Relaxed structures from a DFT study of the reaction N-Hf(NEtMe)3* + N2H4 → N-Hf(NEtMe)2(NHNH2)* + HNEtMe (co-reactant's ligand exchange; following N-H* + Hf(NEtMe)4 → N-Hf(NEtMe)3* + HNEtMe; the grafted Hf is bonded to one NH and one NH2 of the surface) on β-Si3N4(0001) with 6.0 NH2 and 6.0 NH per nm²

They can include metastable forms and reference structures, such as a clean host or a free molecule. Learned potentials proposed many of the starting structures, and made any amorphous part.

A slab (C6H63HfN73Si45), relaxed in r2SCAN+rVV10 with the first 60 atoms held:
188
Lattice="13.1581 0 0 -6.5791 11.3953 0 0 0 27.5" pbc="T T F"
H 10.907 0.976 6
H 6.859 1.361 6
H 1.971 1.461 6
H 4.328 4.775 6
H 0.28 5.159 6
H 8.55 5.26 6
H -2.251 8.573 6
H 6.859 8.958 6
H 1.971 9.058 6
H 4.546 1.866 6.36
H -0.657 2.727 6.36
H 9.269 3.005 6.359
H -2.033 5.664 6.36
H 5.922 6.525 6.36
H 2.689 6.803 6.359
H 4.546 9.463 6.36
H -0.657 10.323 6.36
H -3.89 10.602 6.359
N 8.772 0 7.197
Si 10.487 0.212 7.197
Si 7.731 1.379 7.197
Si 1.52 2.207 7.197
N -0.203 2.392 7.197
N 4.609 2.426 7.197
N 8.752 2.779 7.197
N 2.193 3.798 7.197
Si 3.908 4.011 7.197
Si 1.152 5.177 7.197
Si 8.099 6.006 7.197
N -1.97 6.225 7.197
N 6.376 6.191 7.197
N 2.173 6.577 7.197
N -4.386 7.597 7.197
Si -2.672 7.809 7.197
Si 7.731 8.975 7.197
Si 1.52 9.804 7.197
N -0.203 9.989 7.197
N 4.609 10.023 7.197
N -4.406 10.375 7.197
N 4.386 0 8.649
N 10.985 1.02 8.649
N 1.97 1.372 8.649
N 6.783 1.406 8.649
Si 5.059 1.591 8.649
Si -1.152 2.42 8.649
Si 9.251 3.586 8.649
N -2.193 3.799 8.649
N 4.406 4.818 8.649
N 0.203 5.205 8.649
N 8.549 5.171 8.649
Si -1.52 5.389 8.649
Si 5.427 6.218 8.649
Si 2.672 7.384 8.649
N 4.386 7.597 8.649
N -2.173 8.617 8.649
N 1.97 8.969 8.649
N 6.782 9.003 8.649
Si 5.059 9.188 8.649
Si -1.152 10.017 8.649
Si -3.908 11.183 8.649
N 8.77 -0.001 10.133
Si 10.488 0.201 10.095
Si 7.736 1.389 10.102
Si 1.505 2.207 10.104
N -0.222 2.391 10.099
N 4.614 2.411 10.093
N 8.761 2.791 10.098
N 2.191 3.798 10.128
Si 3.911 3.997 10.1
Si 1.159 5.19 10.104
Si 8.085 6.009 10.098
N -1.961 6.212 10.095
N 6.359 6.187 10.094
N 2.178 6.594 10.098
N -4.384 7.597 10.124
Si -2.664 7.798 10.102
Si 7.743 8.987 10.098
Si 1.504 9.802 10.107
N -0.22 9.988 10.097
N 4.618 10.013 10.088
N -4.398 10.391 10.095
N 6.799 9.007 11.547
Si 5.083 9.172 11.534
N 10.977 1.012 11.55
N 1.945 1.377 11.561
N 6.791 1.416 11.552
Si 5.07 1.583 11.555
Si -1.165 2.411 11.562
Si 9.248 3.607 11.554
N 4.403 4.797 11.555
N 0.215 5.216 11.559
N 8.538 5.182 11.551
Si -1.503 5.39 11.558
Si 5.41 6.2 11.554
Si 2.661 7.405 11.563
N 4.384 7.592 11.647
N -2.171 8.599 11.556
N 1.956 8.981 11.562
Si -1.16 10.001 11.564
Si -3.915 11.199 11.56
N -2.193 3.802 11.655
N -2.194 11.391 11.654
N 4.545 2.448 12.93
N 8.736 2.734 12.931
N 6.418 6.209 12.934
N -2.015 6.258 12.939
N 2.162 6.535 12.948
N 4.585 10.049 12.905
N -4.421 10.33 12.941
Si 10.467 0.203 12.984
Si 7.701 1.375 13.026
Si 1.522 2.202 13.029
N -0.18 2.388 12.96
Si 3.881 4.02 13.016
Si 1.136 5.167 13.027
Si 8.114 6.021 13.005
Si -2.683 7.829 13.021
Si 7.713 8.965 13.02
N -0.156 9.993 12.95
Si 1.54 9.788 13.052
N 8.762 0.015 13.193
N 2.176 3.796 13.181
N -4.388 7.603 13.172
H 4.126 1.814 13.611
H -2.391 5.623 13.64
H 2.91 6.496 13.64
H 6.084 6.895 13.611
H 4.205 9.404 13.595
H -3.668 10.285 13.629
H -0.499 10.659 13.643
H 9.325 2.904 13.739
H -0.522 3.045 13.66
N 6.705 1.31 14.421
N 2.094 1.381 14.437
N 4.323 4.919 14.419
N 0.137 5.094 14.439
N 8.649 5.186 14.429
N -2.261 8.731 14.43
N 6.733 8.851 14.432
H 5.991 2.013 14.534
N 2.148 9.16 14.514
H 1.79 0.431 14.591
N 10.916 0.74 14.585
H 8.184 4.307 14.604
H 5.295 5.144 14.564
H -0.486 5.875 14.594
H -1.288 8.94 14.599
H 11.92 0.797 14.721
H 1.973 8.183 14.719
H 6.045 9.543 14.696
H 10.485 1.6 14.952
H 7.215 8.501 15.246
H 7.211 1.099 15.281
H 2.058 1.924 15.288
H 3.864 4.652 15.277
H 0.653 4.879 15.282
H 8.634 5.765 15.259
H -2.734 8.454 15.279
H 4.447 7.468 15.614
Hf 2.916 10.533 15.914
H 8.393 2.908 16.019
N 9.227 2.359 16.216
H 0.32 8.737 16.256
N 8.85 1.032 16.607
C 4.274 7.505 16.691
H -0.72 10.944 16.653
N 4.693 9.952 16.788
H 3.201 7.612 16.869
H 6.63 10.813 16.932
H 11.861 0.569 17.027
H 9.71 2.828 16.979
H 4.596 6.553 17.119
H 6.123 8.478 17.186
C 5.041 8.651 17.324
C 0.393 9.182 17.253
C 5.601 10.958 17.306
H 8.219 1.059 17.403
H -1.724 9.669 17.354
N 1.718 9.759 17.402
C -0.757 10.175 17.429
H 0.27 8.361 17.981
H 4.885 8.639 18.419
H -0.719 10.666 18.404
H 5.654 10.928 18.406
C 2.045 10.001 18.792
H 3.084 10.324 18.887
H 1.422 10.783 19.257
H 1.914 9.09 19.397

A slab (C6H63HfN73Si45), relaxed in r2SCAN+rVV10 with the first 60 atoms held:
188
Lattice="13.1581 0 0 -6.5791 11.3953 0 0 0 27.5" pbc="T T F"
H 10.907 0.976 6
H 6.859 1.361 6
H 1.971 1.461 6
H 4.328 4.775 6
H 0.28 5.159 6
H 8.55 5.26 6
H -2.251 8.573 6
H 6.859 8.958 6
H 1.971 9.058 6
H 4.546 1.866 6.36
H -0.657 2.727 6.36
H 9.269 3.005 6.359
H -2.033 5.664 6.36
H 5.922 6.525 6.36
H 2.689 6.803 6.359
H 4.546 9.463 6.36
H -0.657 10.323 6.36
H -3.89 10.602 6.359
N 8.772 0 7.197
Si 10.487 0.212 7.197
Si 7.731 1.379 7.197
Si 1.52 2.207 7.197
N -0.203 2.392 7.197
N 4.609 2.426 7.197
N 8.752 2.779 7.197
N 2.193 3.798 7.197
Si 3.908 4.011 7.197
Si 1.152 5.177 7.197
Si 8.099 6.006 7.197
N -1.97 6.225 7.197
N 6.376 6.191 7.197
N 2.173 6.577 7.197
N -4.386 7.597 7.197
Si -2.672 7.809 7.197
Si 7.731 8.975 7.197
Si 1.52 9.804 7.197
N -0.203 9.989 7.197
N 4.609 10.023 7.197
N -4.406 10.375 7.197
N 4.386 0 8.649
N 10.985 1.02 8.649
N 1.97 1.372 8.649
N 6.783 1.406 8.649
Si 5.059 1.591 8.649
Si -1.152 2.42 8.649
Si 9.251 3.586 8.649
N -2.193 3.799 8.649
N 4.406 4.818 8.649
N 0.203 5.205 8.649
N 8.549 5.171 8.649
Si -1.52 5.389 8.649
Si 5.427 6.218 8.649
Si 2.672 7.384 8.649
N 4.386 7.597 8.649
N -2.173 8.617 8.649
N 1.97 8.969 8.649
N 6.782 9.003 8.649
Si 5.059 9.188 8.649
Si -1.152 10.017 8.649
Si -3.908 11.183 8.649
N 8.77 0 10.132
Si 10.488 0.201 10.095
Si 7.736 1.389 10.102
Si 1.505 2.207 10.104
N -0.222 2.391 10.1
N 4.614 2.411 10.093
N 8.761 2.792 10.098
N 2.19 3.798 10.128
Si 3.911 3.997 10.1
Si 1.158 5.19 10.104
Si 8.085 6.009 10.098
N -1.961 6.211 10.095
N 6.359 6.187 10.095
N 2.177 6.594 10.098
N -4.384 7.597 10.123
Si -2.664 7.798 10.101
Si 7.743 8.987 10.097
Si 1.505 9.802 10.108
N -0.219 9.987 10.097
N 4.618 10.013 10.088
N -4.397 10.391 10.095
N 6.798 9.009 11.546
Si 5.083 9.171 11.534
N 10.978 1.01 11.552
N 1.945 1.377 11.56
N 6.791 1.417 11.551
Si 5.07 1.584 11.554
Si -1.165 2.41 11.562
Si 9.246 3.607 11.555
N 4.403 4.798 11.555
N 0.214 5.215 11.558
N 8.538 5.182 11.552
Si -1.504 5.389 11.558
Si 5.41 6.2 11.554
Si 2.66 7.405 11.564
N 4.383 7.592 11.647
N -2.17 8.599 11.555
N 1.958 8.982 11.563
Si -1.158 9.999 11.564
Si -3.913 11.2 11.559
N -2.194 3.801 11.656
N -2.192 11.39 11.654
N 4.543 2.449 12.929
N 8.732 2.736 12.933
N 6.418 6.211 12.934
N -2.016 6.257 12.938
N 2.157 6.537 12.949
N 4.584 10.046 12.906
N -4.417 10.329 12.94
Si 10.468 0.201 12.986
Si 7.7 1.373 13.025
Si 1.522 2.203 13.028
N -0.181 2.387 12.96
Si 3.88 4.021 13.016
Si 1.135 5.168 13.028
Si 8.114 6.021 13.005
Si -2.683 7.829 13.02
Si 7.715 8.966 13.017
N -0.153 9.989 12.951
Si 1.544 9.79 13.055
N 8.764 0.017 13.183
N 2.175 3.797 13.182
N -4.388 7.604 13.172
H 4.123 1.814 13.608
H -2.396 5.623 13.639
H 2.899 6.507 13.647
H 6.084 6.897 13.611
H 4.195 9.4 13.591
H -3.664 10.285 13.627
H -0.5 10.653 13.643
H 9.326 2.895 13.738
H -0.521 3.047 13.658
N 6.699 1.297 14.416
N 2.093 1.38 14.436
N 4.322 4.919 14.419
N 0.134 5.091 14.438
N 8.648 5.189 14.432
N -2.255 8.727 14.431
N 6.735 8.857 14.428
H 5.979 1.993 14.534
N 2.152 9.168 14.52
H 1.788 0.428 14.583
N 10.915 0.734 14.591
H 8.199 4.299 14.594
H 5.295 5.144 14.563
H -0.494 5.867 14.596
H -1.274 8.901 14.599
H 11.918 0.802 14.727
H 1.947 8.202 14.742
H 6.049 9.554 14.683
H 10.473 1.59 14.952
H 7.224 8.524 15.245
H 7.182 1.054 15.28
H 2.049 1.92 15.289
H 3.866 4.647 15.278
H 0.643 4.868 15.283
H 8.603 5.762 15.264
H -2.724 8.431 15.276
H 4.473 7.494 15.587
Hf 2.939 10.518 15.944
H 8.304 2.84 15.953
N 9.163 2.34 16.174
H 0.063 9.912 16.255
H 0.476 7.486 16.467
N 8.845 1.012 16.614
C 4.353 7.495 16.673
N 4.715 9.945 16.816
H 9.622 2.859 16.92
H 3.287 7.566 16.904
H 6.62 10.871 16.959
H 11.812 0.576 17.093
H 4.723 6.54 17.053
H 6.2 8.501 17.114
H -1.1 7.886 17.167
C 0.354 9.506 17.232
C -0.021 8.025 17.278
C 5.121 8.642 17.301
C 5.592 10.971 17.348
H 8.252 1.038 17.438
N 1.771 9.75 17.448
H -0.242 10.057 17.98
H 0.278 7.57 18.224
H 5.015 8.599 18.4
H 5.657 10.919 18.446
C 2.133 9.666 18.844
H 3.189 9.905 18.975
H 1.965 8.666 19.272
H 1.552 10.374 19.459

A slab (C6H63HfN73Si45), relaxed in r2SCAN+rVV10 with the first 60 atoms held:
188
Lattice="13.1581 0 0 -6.5791 11.3953 0 0 0 27.5" pbc="T T F"
H 10.907 0.976 6
H 6.859 1.361 6
H 1.971 1.461 6
H 4.328 4.775 6
H 0.28 5.159 6
H 8.55 5.26 6
H -2.251 8.573 6
H 6.859 8.958 6
H 1.971 9.058 6
H 4.546 1.866 6.36
H -0.657 2.727 6.36
H 9.268 3.005 6.359
H -2.033 5.664 6.36
H 5.922 6.525 6.36
H 2.69 6.803 6.359
H 4.546 9.463 6.36
H -0.657 10.323 6.36
H -3.89 10.602 6.359
N 8.772 0 7.197
Si 10.487 0.212 7.197
Si 7.731 1.378 7.197
Si 1.52 2.207 7.197
N -0.203 2.392 7.197
N 4.609 2.426 7.197
N 8.752 2.779 7.197
N 2.193 3.798 7.197
Si 3.908 4.011 7.197
Si 1.152 5.177 7.197
Si 8.099 6.006 7.197
N -1.97 6.225 7.197
N 6.376 6.19 7.197
N 2.173 6.577 7.197
N -4.386 7.597 7.197
Si -2.672 7.809 7.197
Si 7.731 8.975 7.197
Si 1.52 9.804 7.197
N -0.203 9.989 7.197
N 4.609 10.023 7.197
N -4.406 10.375 7.197
N 4.386 0 8.649
N 10.985 1.02 8.649
N 1.97 1.372 8.649
N 6.782 1.406 8.649
Si 5.059 1.591 8.649
Si -1.152 2.42 8.649
Si 9.251 3.586 8.649
N -2.193 3.798 8.649
N 4.406 4.818 8.649
N 0.203 5.205 8.649
N 8.549 5.171 8.649
Si -1.52 5.39 8.649
Si 5.427 6.218 8.649
Si 2.672 7.384 8.649
N 4.386 7.597 8.649
N -2.173 8.617 8.649
N 1.97 8.969 8.649
N 6.782 9.003 8.649
Si 5.059 9.188 8.649
Si -1.152 10.017 8.649
Si -3.908 11.183 8.649
N 8.77 0 10.133
Si 10.487 0.201 10.095
Si 7.736 1.389 10.102
Si 1.505 2.207 10.104
N -0.222 2.391 10.1
N 4.614 2.411 10.093
N 8.761 2.791 10.098
N 2.19 3.798 10.128
Si 3.911 3.997 10.1
Si 1.158 5.19 10.104
Si 8.085 6.009 10.099
N -1.961 6.212 10.096
N 6.359 6.187 10.095
N 2.178 6.593 10.098
N -4.384 7.597 10.123
Si -2.664 7.798 10.102
Si 7.743 8.987 10.098
Si 1.504 9.802 10.107
N -0.22 9.987 10.098
N 4.618 10.013 10.088
N -4.398 10.391 10.096
N 6.798 9.007 11.548
Si 5.083 9.172 11.534
N 10.976 1.012 11.551
N 1.945 1.377 11.561
N 6.791 1.417 11.552
Si 5.07 1.584 11.555
Si -1.165 2.411 11.562
Si 9.248 3.607 11.555
N 4.403 4.798 11.555
N 0.214 5.216 11.559
N 8.538 5.182 11.552
Si -1.503 5.39 11.559
Si 5.41 6.2 11.554
Si 2.66 7.405 11.563
N 4.384 7.593 11.648
N -2.171 8.599 11.556
N 1.956 8.981 11.562
Si -1.16 10 11.564
Si -3.915 11.2 11.56
N -2.193 3.802 11.656
N -2.194 11.391 11.655
N 4.545 2.449 12.93
N 8.735 2.734 12.932
N 6.418 6.209 12.934
N -2.015 6.258 12.939
N 2.161 6.535 12.948
N 4.586 10.049 12.906
N -4.42 10.33 12.941
Si 10.466 0.203 12.985
Si 7.7 1.375 13.025
Si 1.522 2.202 13.029
N -0.181 2.387 12.96
Si 3.881 4.021 13.016
Si 1.136 5.167 13.027
Si 8.114 6.02 13.006
Si -2.684 7.83 13.022
Si 7.714 8.965 13.02
N -0.156 9.992 12.951
Si 1.54 9.788 13.053
N 8.761 0.015 13.188
N 2.175 3.796 13.181
N -4.388 7.603 13.173
H 4.127 1.815 13.611
H -2.39 5.623 13.641
H 2.908 6.497 13.641
H 6.084 6.895 13.612
H 4.204 9.404 13.595
H -3.668 10.286 13.629
H -0.499 10.658 13.643
H 9.323 2.905 13.739
H -0.523 3.043 13.66
N 6.704 1.307 14.42
N 2.094 1.38 14.437
N 4.321 4.92 14.419
N 0.136 5.093 14.439
N 8.647 5.187 14.432
N -2.261 8.731 14.431
N 6.734 8.854 14.432
H 5.991 2.011 14.537
N 2.15 9.159 14.514
H 1.788 0.43 14.588
N 10.911 0.738 14.587
H 8.184 4.306 14.606
H 5.294 5.145 14.564
H -0.486 5.874 14.595
H -1.288 8.94 14.6
H 11.914 0.798 14.727
H 1.976 8.182 14.716
H 6.045 9.545 14.694
H 10.476 1.596 14.955
H 7.218 8.508 15.248
H 7.205 1.083 15.279
H 2.054 1.922 15.289
H 3.863 4.652 15.278
H 0.65 4.873 15.282
H 8.626 5.766 15.261
H -2.733 8.453 15.28
H 4.477 7.484 15.601
Hf 2.921 10.522 15.922
H 8.366 2.882 16.011
N 9.205 2.344 16.22
H 0.345 8.675 16.276
N 8.838 1.014 16.614
H -0.707 10.882 16.606
C 4.314 7.504 16.68
N 4.704 9.955 16.792
H 3.241 7.591 16.871
H 6.629 10.842 16.937
H 11.843 0.577 17.041
H 9.675 2.822 16.984
H 4.658 6.552 17.091
H 6.153 8.496 17.178
C 5.069 8.655 17.32
C 0.411 9.144 17.262
C 5.598 10.969 17.314
H 8.206 1.037 17.409
H -1.706 9.636 17.363
N 1.735 9.727 17.407
C -0.738 10.142 17.409
H 0.286 8.341 18.008
H 4.916 8.634 18.414
H -0.689 10.669 18.365
H 5.654 10.934 18.414
C 2.067 9.963 18.798
H 3.098 10.312 18.888
H 1.427 10.723 19.275
H 1.966 9.043 19.395

A slab (C6H63HfN73Si45), relaxed in r2SCAN+rVV10 with the first 60 atoms held:
188
Lattice="13.1581 0 0 -6.5791 11.3953 0 0 0 27.5" pbc="T T F"
H 10.907 0.976 6
H 6.859 1.361 6
H 1.971 1.461 6
H 4.328 4.775 6
H 0.28 5.159 6
H 8.55 5.26 6
H -2.251 8.573 6
H 6.859 8.958 6
H 1.971 9.058 6
H 4.546 1.866 6.36
H -0.657 2.727 6.36
H 9.268 3.005 6.359
H -2.033 5.664 6.36
H 5.922 6.525 6.36
H 2.69 6.803 6.359
H 4.546 9.463 6.36
H -0.657 10.323 6.36
H -3.89 10.602 6.359
N 8.772 0 7.197
Si 10.487 0.212 7.197
Si 7.731 1.378 7.197
Si 1.52 2.207 7.197
N -0.203 2.392 7.197
N 4.609 2.426 7.197
N 8.752 2.779 7.197
N 2.193 3.798 7.197
Si 3.908 4.011 7.197
Si 1.152 5.177 7.197
Si 8.099 6.006 7.197
N -1.97 6.225 7.197
N 6.376 6.19 7.197
N 2.173 6.577 7.197
N -4.386 7.597 7.197
Si -2.672 7.809 7.197
Si 7.731 8.975 7.197
Si 1.52 9.804 7.197
N -0.203 9.989 7.197
N 4.609 10.023 7.197
N -4.406 10.375 7.197
N 4.386 0 8.649
N 10.985 1.02 8.649
N 1.97 1.372 8.649
N 6.782 1.406 8.649
Si 5.059 1.591 8.649
Si -1.152 2.42 8.649
Si 9.251 3.586 8.649
N -2.193 3.798 8.649
N 4.406 4.818 8.649
N 0.203 5.205 8.649
N 8.549 5.171 8.649
Si -1.52 5.39 8.649
Si 5.427 6.218 8.649
Si 2.672 7.384 8.649
N 4.386 7.597 8.649
N -2.173 8.617 8.649
N 1.97 8.969 8.649
N 6.782 9.003 8.649
Si 5.059 9.188 8.649
Si -1.152 10.017 8.649
Si -3.908 11.183 8.649
Si 10.491 0.199 10.102
Si 7.739 1.389 10.099
Si 1.505 2.208 10.103
N -0.219 2.39 10.097
N 4.613 2.414 10.091
N 8.761 2.791 10.093
N 2.192 3.799 10.132
Si 3.913 3.999 10.101
Si 1.16 5.191 10.103
Si 8.085 6.006 10.102
N -1.961 6.21 10.095
N 6.36 6.191 10.095
N 2.182 6.593 10.098
N -4.387 7.598 10.131
Si -2.665 7.796 10.1
Si 7.736 8.988 10.102
Si 1.507 9.801 10.111
N -0.218 9.987 10.092
N 4.617 10.008 10.098
N -4.4 10.389 10.095
N 2.193 11.393 10.129
N 6.792 1.424 11.547
Si 5.074 1.585 11.549
Si -1.164 10.007 11.55
N 4.383 0 11.64
N 10.987 0.998 11.557
N 1.95 1.375 11.558
Si -1.164 2.401 11.559
Si 9.248 3.6 11.553
N -2.191 3.794 11.647
N 4.411 4.801 11.555
N 0.219 5.22 11.559
N 8.534 5.175 11.554
Si -1.502 5.379 11.554
Si 5.416 6.207 11.557
Si 2.665 7.405 11.561
N -2.167 8.599 11.553
N 1.944 8.973 11.575
N 6.796 9.021 11.559
Si 5.074 9.187 11.563
Si -3.912 11.2 11.554
N 4.386 7.599 11.656
N -0.16 2.409 12.943
N 4.558 2.447 12.928
N 8.75 2.73 12.934
N -2.015 6.243 12.934
N 6.426 6.222 12.936
N 2.188 6.514 12.946
N -0.169 10.031 12.93
N 4.552 10.053 12.947
N -4.396 10.318 12.938
Si 10.46 0.234 13.023
Si 7.716 1.37 13.011
Si 1.535 2.205 13.023
Si 3.899 4.017 13.014
Si 1.145 5.156 13.023
Si 8.12 6.004 13.018
Si -2.677 7.816 13.009
Si 7.733 8.955 13.016
Si 1.524 9.807 13.055
N 8.757 0.005 13.171
N 2.194 3.794 13.187
N -4.378 7.595 13.182
H 4.169 1.815 13.625
H 9.507 2.672 13.615
H -0.51 3.068 13.636
H -2.432 5.612 13.618
H 2.969 6.43 13.598
H 6.088 6.899 13.619
H 4.155 9.418 13.637
H -3.652 10.302 13.632
H -0.516 10.713 13.602
H 1.755 7.982 14.341
N 10.856 1.142 14.435
N 6.714 1.327 14.419
N 2.093 1.373 14.438
N 4.355 4.913 14.418
N 0.146 5.092 14.431
N 8.68 5.176 14.428
N -2.184 8.674 14.443
N 6.731 8.885 14.419
H 5.335 5.128 14.535
H -1.175 8.692 14.549
N 1.936 8.979 14.508
H 6.078 9.644 14.545
H 1.744 0.435 14.578
H 11.827 1.317 14.649
H 6.106 2.119 14.57
H 8.384 4.219 14.556
H -0.521 5.838 14.566
H 10.336 0.833 15.249
H 7.218 1.073 15.258
H 2.006 1.922 15.283
H 3.943 4.585 15.28
H 0.645 4.884 15.284
H 8.602 5.706 15.285
H -2.594 8.244 15.266
H 7.217 8.678 15.28
H -1.072 10.398 15.651
H 2.838 6.646 15.919
H 4.727 10.154 15.904
Hf 1.7 9.428 16.509
N -0.446 10.461 16.453
H 2.328 4.52 17.029
C 2.929 6.61 17.008
C 4.905 10.198 16.981
N -0.227 9.21 17.111
H 5.958 10.443 17.136
H -0.79 11.183 17.08
H 3.994 6.399 17.212
N 2.613 11.168 17.224
H 10.981 0.86 17.304
H 8.924 1.875 17.266
H 1.021 5.664 17.401
H -1.065 8.737 17.419
H 4.713 9.207 17.392
H 7.447 0.932 17.495
C 2.084 5.454 17.545
N 2.572 7.907 17.546
C 4.02 11.264 17.602
C 8.513 0.956 17.718
H 2.252 5.288 18.61
H 4.123 11.238 18.701
H 8.62 1.067 18.808
C 2.804 8.027 18.971
H 3.841 7.757 19.23
H 2.646 9.06 19.295
H 2.14 7.394 19.574
